Relaxed structures: Ru2Si on Ga2AsSb(110)

The contact is strained to fit the semiconductor's face, in one or more orientations, and the learned potential PET-MAD chose the terminations. DFT then relaxed each cell, with the semiconductor's middle held.

A periodic cell with two interfaces (As18Ga37Ru54Sb18Si28), relaxed in r2SCAN:
155
Lattice="4.1757 5.9053 0 -8.3514 5.9053 0 -1.3536 3.1001 39.7416" pbc="T T T"
Ga -4.176 5.803 1.044
Ga 0 5.803 1.044
Sb -6.264 7.381 1.044
Sb -2.088 7.381 1.044
Sb 2.088 7.381 1.044
Ga -4.176 11.708 1.044
Ga -2.088 3.055 3.132
As -4.176 4.429 3.132
As 0 4.429 3.132
Ga -6.264 8.96 3.132
Ga -2.088 8.96 3.132
As -4.176 10.334 3.132
Ga -4.176 5.803 5.22
Ga 0 5.803 5.22
Sb -6.264 7.381 5.22
Sb -2.088 7.381 5.22
Sb 2.088 7.381 5.22
Ga -4.176 11.708 5.22
As -4.213 4.349 7.202
Ga -2.071 3.095 7.287
As 0.018 4.446 7.309
Ga -2.153 8.944 7.306
As -4.184 10.33 7.262
Ga -6.256 8.905 7.404
Ga -4.198 5.784 9.15
Ga -4.038 11.722 9.306
Ga 0.017 5.878 9.373
Sb -2.156 7.422 9.44
Sb 2.179 7.413 9.357
Sb -6.177 7.487 9.644
As -4.952 10.714 11.392
As -4.069 4.765 11.482
Ga -3.766 8.008 11.462
As -0.389 4.893 11.643
Ga -1.286 2.326 11.713
Ga -6.398 7.743 12.717
Ru -2.332 4.4 13.105
Ru -4.317 6.371 13.31
Ru -4.65 12.287 13.29
Ru -0.821 9.487 13.388
Ru 0.168 3.389 13.507
Ru -4.064 9.41 13.476
Ru -0.237 6.262 13.589
Si -2.243 7.584 13.637
Si -6.239 10.549 13.626
Si 1.37 8.002 13.691
Si -2.512 11.2 13.685
Si -3.811 4.319 15.364
Ru -2.31 6.136 15.517
Ru 1.887 6.16 15.475
Si -7.943 7.524 15.521
Si -4.288 7.863 15.526
Ru -1.623 2.953 15.628
Si -0.164 4.902 15.552
Ru -6.233 9.201 15.579
Ru -5.587 5.871 15.725
Ru -0.04 7.959 15.696
Ru -2.324 9.079 15.663
Ru -4.057 11.051 15.684
Si -6.159 10.683 17.528
Ru 0.127 3.545 17.649
Ru -0.083 6.22 17.65
Si -1.978 7.694 17.618
Ru -4.947 12.811 17.621
Ru -2.287 4.602 17.739
Ru -6.454 7.541 17.744
Si 1.385 8.184 17.714
Ru -4.29 9.172 17.665
Ru -0.692 9.832 17.671
Si -2.76 11.082 17.694
Ru -4.025 6.505 17.789
Ru -5.679 5.699 19.718
Ru 1.831 6.127 19.692
Ru -2.002 6.372 19.747
Si -7.854 7.439 19.685
Si -4.48 7.849 19.73
Ru -2.347 9.032 19.716
Ru -6.305 9.426 19.702
Ru -4.14 10.994 19.675
Ru -1.493 2.834 19.761
Si -3.612 4.516 19.777
Si -0.182 4.856 19.754
Ru 0.06 8.063 19.767
Ru -6.457 7.559 21.614
Ru -4.018 6.511 21.676
Si -2.785 11.108 21.717
Ru 0.124 3.544 21.849
Ru -2.27 4.609 21.829
Ru -0.083 6.241 21.846
Si -1.967 7.742 21.843
Si 1.406 8.194 21.822
Ru -4.277 9.208 21.767
Ru -0.706 9.85 21.832
Ru -4.967 12.739 21.762
Si -6.184 10.649 21.882
Ru -5.675 6.001 23.666
Si -7.883 7.416 23.746
Ru -4.116 11.01 23.75
Si -4.207 7.893 23.842
Ru -1.483 2.795 23.909
Ru 1.806 6.107 23.921
Ru -2.262 6.313 23.921
Ru 0.005 8.021 23.854
Ru -6.195 9.081 23.885
Ru -2.281 9.17 23.889
Si -0.302 4.939 23.977
Si -3.806 4.442 24.067
Si -6.056 10.593 25.675
Si -2.445 11.08 25.656
Si 1.484 7.977 25.824
Si -2.339 7.607 25.862
Ru 0.241 3.625 25.993
Ru -2.31 4.454 26.002
Ru -4.715 12.584 26.006
Ru -4.37 6.381 26.135
Ru -0.286 6.449 26.103
Ga -6.492 7.697 26.104
Ru -4.019 9.399 26.093
Ru -0.805 9.43 26.241
Ga -1.132 2.598 27.799
Ga -4.668 7.942 28.015
Sb -3.692 4.82 28.124
Sb 0.638 5.012 28.14
Ga -0.893 7.852 28.084
Sb -4.664 10.999 28.15
As -5.498 7.498 30.319
Ga -3.517 12.139 30.256
As -5.584 13.602 30.276
As -1.418 7.438 30.447
Ga -3.489 6.033 30.46
Ga 0.74 6.208 30.502
Ga -1.333 3 32.444
Ga -5.472 8.885 32.425
Sb -3.45 10.544 32.367
Sb -3.442 4.505 32.514
Ga -1.4 8.925 32.461
Sb -7.571 10.437 32.467
Ga -3.441 6.155 34.522
Ga 0.734 6.155 34.522
As -5.529 7.529 34.522
As -1.354 7.529 34.522
Ga -3.441 12.06 34.522
As -5.529 13.434 34.522
Ga -1.354 2.997 36.61
Sb -3.441 4.576 36.61
Ga -5.529 8.903 36.61
Ga -1.354 8.903 36.61
Sb -7.617 10.481 36.61
Sb -3.441 10.481 36.61
Ga -3.441 6.155 38.698
Ga 0.734 6.155 38.698
As -5.529 7.529 38.698
As -1.354 7.529 38.698
Ga -3.441 12.06 38.698
As -5.529 13.434 38.698
